Relaxed crystal structures

Fe2P2O7 (P21/c), relaxed in HSE06:
{"group": "P2_1/c", "cell": {"a": 4.546, "b": 9.899, "c": 5.583, "beta": 98.24}, "sites": [["Fe", "4e", 0.3797, 0.1626, 0.6112], ["P", "4e", 0.1423, 0.6073, 0.3425], ["O", "2a", 0, 0, 0], ["O", "4e", 0.1131, 0.1966, 0.2689], ["O", "4e", 0.2844, 0.5306, 0.1536], ["O", "4e", 0.3748, 0.6839, 0.5145]]}
